Relaxed structures: InOBr on PdSe2

In the stack, the two sheets are strained by up to about 3% to share a cell.

The stack (Br26In26O26Pd12Se24), relaxed in r2SCAN+rVV10:
114
Lattice="8.2269 0 0 -0.619 23.7156 0 0 0 24.8037" pbc="T T F"
Se 5.223 2.02 6.978
Se 1.942 2.883 6.967
Se 0.99 5.975 6.956
Se 5.955 6.824 6.993
Se 5.011 9.927 6.974
Se 1.736 10.777 6.988
Se 0.796 13.881 6.974
Se 5.747 14.733 6.99
Se 4.802 17.832 6.975
Se 1.531 18.686 6.979
Se 0.582 21.788 6.959
Se 5.542 22.632 6.997
Pd 0 -0.002 7.77
Pd 4.011 3.948 7.767
Pd -0.103 3.953 7.773
Pd -0.205 7.903 7.773
Pd 3.911 7.902 7.769
Pd -0.306 11.858 7.77
Pd 3.802 11.854 7.769
Pd -0.41 15.808 7.772
Pd 3.702 15.811 7.776
Pd -0.512 19.765 7.768
Pd 3.597 19.762 7.772
Pd 3.499 23.713 7.766
Se 2.075 1.087 8.501
Se 6.075 5.036 8.546
Se 2.793 5.875 8.53
Se 1.869 8.982 8.531
Se 5.869 12.937 8.53
Se 1.656 16.903 8.536
Se 6.615 17.742 8.546
Se 5.666 20.841 8.546
Se 2.377 21.694 8.545
Se 7.023 1.929 8.566
Se 6.816 9.84 8.556
Se 2.593 13.783 8.561
Br 1.863 1.078 11.933
Br 4.979 2.908 11.895
Br -0.118 4.73 11.898
Br 2.997 6.569 11.925
Br 6.106 8.37 11.906
Br 0.988 10.211 11.91
Br 4.115 12.025 11.897
Br 7.237 13.858 11.904
Br 2.122 15.671 11.914
Br 5.224 17.498 11.911
Br 0.126 19.324 11.891
Br 3.255 21.145 11.918
Br 6.361 22.977 11.895
In 0.305 0.167 13.878
In 3.429 1.997 13.881
In 6.543 3.818 13.87
In 1.431 5.641 13.879
In 4.553 7.469 13.881
In 7.664 9.291 13.875
In 2.556 11.117 13.874
In 5.673 12.941 13.872
In 0.56 14.761 13.876
In 3.679 16.59 13.878
In 6.794 18.412 13.872
In 1.682 20.236 13.876
In 4.805 22.062 13.876
O 4.427 0.171 14.504
O 7.539 1.996 14.506
O 2.43 3.82 14.506
O 5.546 5.64 14.505
O 0.434 7.466 14.503
O 3.552 9.294 14.506
O 6.667 11.116 14.504
O 1.559 12.939 14.507
O 4.676 14.764 14.505
O 7.791 16.589 14.504
O 2.68 18.414 14.505
O 5.799 20.236 14.505
O 0.688 22.06 14.504
O 1.869 1.082 15.199
O 4.985 2.907 15.191
O 8.101 4.73 15.191
O 2.99 6.555 15.196
O 6.108 8.38 15.195
O 0.997 10.203 15.192
O 4.114 12.029 15.189
O 7.23 13.851 15.194
O 2.12 15.676 15.192
O 5.238 17.501 15.196
O 0.126 19.324 15.189
O 3.244 21.15 15.194
O 6.36 22.973 15.192
In 5.982 1.083 15.823
In 0.871 2.905 15.824
In 3.987 4.732 15.822
In 7.103 6.554 15.822
In 1.993 8.38 15.822
In 5.11 10.205 15.824
In 0 12.026 15.823
In 3.117 13.854 15.823
In 6.233 15.676 15.823
In 1.123 17.499 15.822
In 4.24 19.325 15.823
In 7.357 21.148 15.824
In 2.247 22.974 15.821
Br 4.424 0.17 17.787
Br 7.539 1.993 17.789
Br 2.43 3.819 17.787
Br 5.546 5.642 17.787
Br 0.436 7.466 17.787
Br 3.553 9.293 17.788
Br 6.669 11.116 17.787
Br 1.559 12.939 17.788
Br 4.675 14.765 17.789
Br 7.793 16.587 17.788
Br 2.681 18.414 17.787
Br 5.799 20.237 17.788
Br 0.687 22.063 17.787
